Relaxed structures: C2/m Sb2AsS2(20-1) on I-4 Hg2GeSe4(001)

3 cells of Sb2AsS2(20-1) on 4 of Hg2GeSe4(001), with [010] along [010]; the film is strained by +0.2% and −3.2% in the plane and +0.9% along its normal. The learned potential PET-MAD placed the film on the substrate, for up to three pairs of terminations. DFT then relaxed up to 6 Å on each side of the interface, with the rest of the substrate held and the rest of the film rigid, and the same atoms of each slab alone.

The interface (30 As, 16 Ge, 32 Hg, 60 S, 60 Sb and 64 Se atoms), relaxed in r2SCAN+rVV10:
262
Lattice="0 -11.4556 0 11.4556 -5.7278 0 0 0 61.44" pbc="T T F"
Hg 8.587 -11.456 6.757
Hg 8.587 -5.728 6.757
Se 4.533 -12.809 6.877
Se 1.19 -10.089 6.882
Se 4.533 -7.081 6.877
Se 1.19 -4.362 6.882
Se 10.449 -13.062 7.009
Se 6.729 -9.842 7.006
Se 10.449 -7.334 7.009
Se 6.729 -4.114 7.006
Hg 2.866 -8.588 8.24
Hg 2.866 -2.86 8.24
Ge 5.547 -11.47 8.443
Ge 0.179 -11.435 8.446
Ge 0.179 -5.707 8.446
Ge 5.547 -5.743 8.443
Hg 8.588 -14.318 8.748
Hg 8.588 -8.59 8.748
Se 10.03 -16.166 9.963
Se 7.15 -12.469 9.962
Se 10.03 -10.438 9.963
Se 4.183 -10.295 9.966
Se 1.542 -6.883 9.964
Se 7.15 -6.741 9.962
Se 4.183 -4.567 9.966
Se 1.542 -1.155 9.964
Hg 0 -8.592 11.298
Hg 5.728 -8.592 11.298
Hg 0 -2.864 11.298
Hg 5.728 -2.864 11.298
Se 3.952 -12.824 12.637
Se 9.679 -12.824 12.637
Se 1.776 -10.087 12.637
Se 7.504 -10.087 12.637
Se 3.952 -7.096 12.637
Se 9.679 -7.096 12.637
Se 1.776 -4.359 12.637
Se 7.504 -4.359 12.637
Ge 8.592 -14.319 14.131
Hg 5.728 -11.456 14.131
Ge 2.864 -8.592 14.131
Ge 8.592 -8.592 14.131
Hg 0 -5.728 14.131
Hg 5.728 -5.728 14.131
Ge 2.864 -2.864 14.131
Hg 0 0 14.131
Se 10.087 -15.407 15.624
Se 7.096 -13.232 15.624
Se 4.359 -9.679 15.624
Se 10.087 -9.679 15.624
Se 1.368 -7.504 15.624
Se 7.096 -7.504 15.624
Se 4.359 -3.952 15.624
Se 1.368 -1.776 15.624
Hg 2.864 -11.456 16.963
Hg 8.592 -11.456 16.963
Hg 2.864 -5.728 16.963
Hg 8.592 -5.728 16.963
Se 4.64 -12.951 18.303
Se 10.368 -12.951 18.303
Se 1.088 -9.96 18.303
Se 6.815 -9.96 18.303
Se 4.64 -7.223 18.303
Se 10.368 -7.223 18.303
Se 1.088 -4.232 18.303
Se 6.815 -4.232 18.303
Hg 8.592 -14.319 19.796
Ge 5.728 -11.456 19.796
Hg 2.864 -8.592 19.796
Hg 8.592 -8.592 19.796
Ge 0 -5.728 19.796
Ge 5.728 -5.728 19.796
Hg 2.864 -2.864 19.796
Ge 0 0 19.796
Se 9.96 -16.096 21.29
Se 7.223 -12.543 21.29
Se 4.232 -10.368 21.29
Se 9.96 -10.368 21.29
Se 1.496 -6.815 21.29
Se 7.223 -6.816 21.29
Se 4.232 -4.64 21.29
Se 1.496 -1.088 21.29
Hg 0.024 -8.607 22.625
Hg 5.713 -8.576 22.618
Hg 0.02 -2.881 22.63
Hg 5.725 -2.863 22.611
Se 9.667 -12.893 23.92
Se 1.785 -10.163 23.922
Se 7.525 -10.018 23.908
Se 9.67 -7.14 23.906
Se 7.501 -4.316 23.928
Se 3.984 -12.801 23.976
Se 3.954 -7.07 23.983
Se 1.755 -4.374 24.057
Hg 11.272 -17.068 25.373
Hg 5.928 -11.53 25.379
Hg 11.139 -11.289 25.412
Ge 2.888 -8.662 25.377
Hg 5.92 -5.827 25.414
Ge 8.593 -14.338 25.521
Ge 8.587 -8.566 25.51
Ge 2.89 -2.825 25.452
Se 1.251 -7.639 26.821
Se 4.512 -9.617 26.861
Se 1.357 -1.699 26.908
Se 9.89 -15.599 26.986
Se 7.241 -13.1 26.975
Se 9.886 -9.755 27.049
Se 7.254 -7.358 27.016
Se 4.424 -3.913 26.987
Hg 2.829 -5.782 27.496
Hg 2.901 -11.316 27.919
Sb 11.285 -14.069 29.915
Sb 6.608 -10.316 30.017
Sb 11.378 -10.332 30.017
Sb 11.265 -6.6 29.955
Sb 6.587 -14.19 30.097
As 1.584 -10.345 30.129
Sb 6.522 -6.517 30.141
S 8.546 -12.255 30.162
S 8.544 -8.425 30.181
As 1.784 -6.505 30.221
S 8.592 -4.604 30.187
As 1.776 -2.698 30.178
S 4.657 -12.246 30.269
S 4.653 -8.427 30.352
S 4.65 -4.621 30.46
S 10.716 -14.134 32.331
S 10.677 -6.535 32.346
S 10.699 -10.337 32.383
S 6.795 -10.356 32.468
As 2.126 -10.34 32.505
S 6.807 -14.144 32.558
Sb 8.784 -12.244 32.606
Sb 8.781 -8.437 32.624
As 2.151 -6.528 32.621
S 6.816 -6.521 32.58
Sb 8.823 -4.589 32.615
As 2.107 -2.696 32.589
Sb 3.965 -12.25 32.682
Sb 3.998 -8.446 32.755
Sb 3.966 -4.59 32.856
Sb 0.11 -10.344 35.383
Sb 0.11 -6.525 35.383
Sb 0.11 -2.707 35.383
S 8.678 -14.162 35.644
As 1.957 -12.259 35.645
Sb 6.658 -12.274 35.643
S 8.678 -10.343 35.644
Sb 6.658 -8.455 35.643
As 1.957 -8.441 35.645
S 8.678 -6.524 35.644
As 1.957 -4.622 35.645
Sb 6.658 -4.637 35.643
S 4.796 -10.334 35.933
S 4.796 -6.516 35.933
S 4.796 -2.697 35.933
S 10.88 -16.063 37.793
S 10.88 -12.244 37.793
S 10.88 -8.426 37.793
Sb 9.014 -14.131 38.075
As 2.259 -12.232 38.076
S 6.993 -12.243 38.076
Sb 9.014 -10.313 38.075
As 2.259 -8.413 38.076
S 6.993 -8.425 38.076
Sb 9.014 -6.494 38.075
As 2.259 -4.595 38.076
S 6.993 -4.606 38.076
Sb 4.107 -10.329 38.339
Sb 4.107 -6.51 38.339
Sb 4.107 -2.692 38.339
Sb 0.222 -8.434 40.867
Sb 0.222 -4.616 40.867
Sb 0.222 -0.797 40.867
Sb 6.771 -14.183 41.127
S 8.791 -12.252 41.127
Sb 6.771 -10.364 41.127
As 2.07 -10.35 41.129
S 8.791 -8.434 41.127
As 2.07 -6.531 41.129
Sb 6.771 -6.546 41.127
S 8.791 -4.615 41.127
As 2.07 -2.713 41.129
S 4.908 -12.244 41.417
S 4.908 -8.425 41.417
S 4.908 -4.607 41.417
S 10.993 -14.154 43.277
S 10.993 -10.335 43.277
S 10.993 -6.517 43.277
S 7.106 -14.153 43.56
Sb 9.127 -12.222 43.559
As 2.371 -10.322 43.56
S 7.106 -10.334 43.56
Sb 9.127 -8.403 43.559
As 2.371 -6.504 43.56
S 7.106 -6.516 43.56
Sb 9.127 -4.585 43.559
As 2.371 -2.686 43.56
Sb 4.22 -12.238 43.823
Sb 4.22 -8.42 43.823
Sb 4.22 -4.601 43.823
Sb 0.335 -10.344 46.351
Sb 0.335 -6.525 46.351
Sb 0.335 -2.707 46.351
S 8.903 -14.162 46.611
As 2.183 -12.259 46.613
Sb 6.883 -12.274 46.611
S 8.903 -10.343 46.611
Sb 6.883 -8.455 46.611
As 2.183 -8.441 46.613
S 8.903 -6.524 46.611
As 2.183 -4.622 46.613
Sb 6.883 -4.637 46.611
S 5.021 -10.334 46.9
S 5.021 -6.516 46.9
S 5.021 -2.697 46.9
S 11.105 -16.063 48.761
S 11.105 -12.245 48.761
S 11.105 -8.426 48.761
Sb 9.24 -14.131 49.043
As 2.484 -12.232 49.043
S 7.218 -12.243 49.043
Sb 9.24 -10.313 49.043
As 2.484 -8.413 49.043
S 7.218 -8.425 49.043
Sb 9.24 -6.494 49.043
As 2.484 -4.595 49.043
S 7.218 -4.606 49.043
Sb 4.333 -10.329 49.307
Sb 4.333 -6.51 49.307
Sb 4.333 -2.692 49.307
Sb 0.47 -8.427 51.855
Sb 0.47 -4.609 51.855
Sb 0.47 -0.79 51.855
Sb 7.075 -14.147 52.084
S 9.085 -12.247 52.086
As 2.321 -10.336 52.098
Sb 7.075 -10.328 52.084
S 9.085 -8.428 52.086
As 2.321 -6.517 52.098
Sb 7.075 -6.51 52.084
S 9.085 -4.61 52.086
As 2.321 -2.699 52.098
S 5.19 -12.246 52.346
S 5.19 -8.427 52.346
S 5.19 -4.609 52.346
S 11.246 -14.155 54.252
S 11.246 -10.336 54.252
S 11.246 -6.518 54.252
Sb 9.374 -16.061 54.523
S 7.367 -14.155 54.503
Sb 9.374 -12.242 54.523
As 2.645 -10.337 54.505
S 7.367 -10.337 54.503
Sb 9.374 -8.424 54.523
As 2.645 -6.519 54.505
S 7.367 -6.518 54.503
As 2.645 -2.7 54.505
Sb 4.489 -12.243 54.709
Sb 4.489 -8.425 54.709
Sb 4.489 -4.606 54.709

The strained slab of C2/m Sb2AsS2(20-1) alone (30 As, 60 S and 60 Sb atoms), relaxed in r2SCAN+rVV10:
150
Lattice="0 -11.4556 0 11.4556 -5.7278 0 0 0 38.4" pbc="T T F"
Sb 11.444 -14.151 6.819
Sb 11.445 -10.332 6.818
Sb 11.445 -6.513 6.819
Sb 6.537 -14.15 7.01
S 8.544 -12.24 7.038
As 1.835 -10.331 7.022
Sb 6.536 -10.33 7.011
S 8.544 -8.422 7.039
As 1.835 -6.513 7.022
Sb 6.535 -6.512 7.011
S 8.544 -4.604 7.037
As 1.835 -2.694 7.022
S 4.673 -12.242 7.308
S 4.672 -8.423 7.308
S 4.672 -4.605 7.308
S 10.733 -14.149 9.178
S 10.734 -10.33 9.176
S 10.734 -6.512 9.177
S 6.843 -14.152 9.431
As 2.127 -10.333 9.439
S 6.843 -10.333 9.432
As 2.127 -6.514 9.438
S 6.843 -6.515 9.431
As 2.127 -2.695 9.439
Sb 8.85 -12.241 9.454
Sb 8.85 -8.423 9.455
Sb 8.85 -4.605 9.453
Sb 3.968 -12.241 9.703
Sb 3.968 -8.422 9.703
Sb 3.967 -4.604 9.703
Sb 0.133 -10.338 12.241
Sb 0.133 -6.519 12.241
Sb 0.133 -2.701 12.241
S 8.702 -14.156 12.501
As 1.981 -12.253 12.503
Sb 6.682 -12.268 12.501
S 8.702 -10.337 12.501
As 1.981 -8.435 12.503
Sb 6.682 -8.45 12.501
S 8.702 -6.519 12.501
As 1.981 -4.616 12.503
Sb 6.682 -4.631 12.501
S 4.819 -10.329 12.79
S 4.819 -6.51 12.79
S 4.819 -2.692 12.79
S 10.903 -16.057 14.651
S 10.903 -12.239 14.651
S 10.903 -8.42 14.651
Sb 9.038 -14.125 14.933
As 2.282 -12.226 14.933
S 7.017 -12.238 14.933
Sb 9.038 -10.307 14.933
As 2.282 -8.408 14.933
S 7.017 -8.419 14.933
Sb 9.038 -6.488 14.933
As 2.282 -4.589 14.933
S 7.017 -4.601 14.933
Sb 4.131 -10.323 15.197
Sb 4.131 -6.505 15.197
Sb 4.131 -2.686 15.197
Sb 0.246 -8.429 17.725
Sb 0.246 -4.61 17.725
Sb 0.246 -0.792 17.725
Sb 6.794 -14.177 17.985
S 8.814 -12.247 17.985
Sb 6.794 -10.359 17.985
As 2.094 -10.344 17.986
S 8.814 -8.428 17.985
As 2.094 -6.526 17.986
Sb 6.794 -6.54 17.985
S 8.814 -4.61 17.985
As 2.094 -2.707 17.986
S 4.932 -12.238 18.274
S 4.932 -8.419 18.274
S 4.932 -4.601 18.274
S 11.016 -14.148 20.134
S 11.016 -10.329 20.134
S 11.016 -6.511 20.134
S 7.13 -14.147 20.417
Sb 9.151 -12.216 20.417
As 2.395 -10.317 20.417
S 7.13 -10.329 20.417
Sb 9.151 -8.398 20.417
As 2.395 -6.498 20.417
S 7.13 -6.51 20.417
Sb 9.151 -4.579 20.417
As 2.395 -2.68 20.417
Sb 4.244 -12.232 20.68
Sb 4.244 -8.414 20.68
Sb 4.244 -4.596 20.68
Sb 0.359 -10.338 23.209
Sb 0.359 -6.519 23.209
Sb 0.359 -2.701 23.209
S 8.927 -14.156 23.469
As 2.206 -12.253 23.47
Sb 6.907 -12.268 23.468
S 8.927 -10.337 23.469
As 2.206 -8.435 23.47
Sb 6.907 -8.45 23.468
S 8.927 -6.519 23.469
As 2.206 -4.616 23.47
Sb 6.907 -4.631 23.468
S 5.045 -10.329 23.758
S 5.045 -6.51 23.758
S 5.045 -2.692 23.758
S 11.129 -16.057 25.618
S 11.129 -12.239 25.618
S 11.129 -8.42 25.618
Sb 9.264 -14.125 25.9
As 2.508 -12.226 25.901
S 7.242 -12.238 25.901
Sb 9.264 -10.307 25.9
As 2.508 -8.408 25.901
S 7.242 -8.419 25.901
Sb 9.264 -6.488 25.9
As 2.508 -4.589 25.901
S 7.242 -4.601 25.901
Sb 4.356 -10.323 26.164
Sb 4.356 -6.505 26.164
Sb 4.356 -2.686 26.164
Sb 0.493 -8.421 28.713
Sb 0.493 -4.603 28.713
Sb 0.493 -0.784 28.713
Sb 7.098 -14.141 28.941
S 9.108 -12.241 28.943
Sb 7.098 -10.323 28.941
S 9.108 -8.423 28.943
Sb 7.098 -6.504 28.941
S 9.108 -4.604 28.943
As 2.344 -10.33 28.956
As 2.344 -6.511 28.956
As 2.344 -2.693 28.956
S 5.213 -12.24 29.204
S 5.213 -8.421 29.204
S 5.213 -4.603 29.204
S 11.269 -14.149 31.11
S 11.269 -10.331 31.11
S 11.269 -6.512 31.11
Sb 9.398 -16.055 31.381
S 7.391 -14.15 31.361
Sb 9.398 -12.236 31.381
As 2.669 -10.332 31.362
S 7.391 -10.331 31.361
Sb 9.398 -8.418 31.381
As 2.669 -6.513 31.362
S 7.391 -6.513 31.361
As 2.669 -2.695 31.362
Sb 4.513 -12.237 31.566
Sb 4.513 -8.419 31.566
Sb 4.513 -4.6 31.566
